Relaxed structures from a DFT study of gaseous CFBr2I; name: dibromofluoroiodomethane

They can include metastable forms and fragments. An ion may have rearranged or come apart. Learned potentials proposed many of the starting structures.

The neutral form of CFBr2I (2 Br, 1 C, 1 F and 1 I atoms, singlet), relaxed in ωB97X-D3(BJ):
5
pbc="F F F"
C 0.059 -0.098 -0.01
F 0.399 -1.399 0.041
Br 0.157 0.482 -1.84
Br 1.303 0.896 1.068
I -1.918 0.119 0.74

The cation of CFBr2I (2 Br, 1 C, 1 F and 1 I atoms, charge +1, doublet), relaxed in ωB97X-D3(BJ):
5
pbc="F F F"
C 0.182 -0.147 0.048
F 0.435 -1.435 0.019
Br -0.287 0.509 -1.719
Br 1.504 0.843 0.928
I -1.833 0.23 0.723

The anion of CFBr2I (2 Br, 1 C, 1 F and 1 I atoms, charge -1, doublet), relaxed in ωB97X-D3(BJ):
5
pbc="F F F"
C 0.145 -0.081 -0.045
F 0.482 -1.383 -0.063
Br 0.344 0.597 -1.88
Br 1.43 0.84 1.126
I -2.401 0.026 0.862
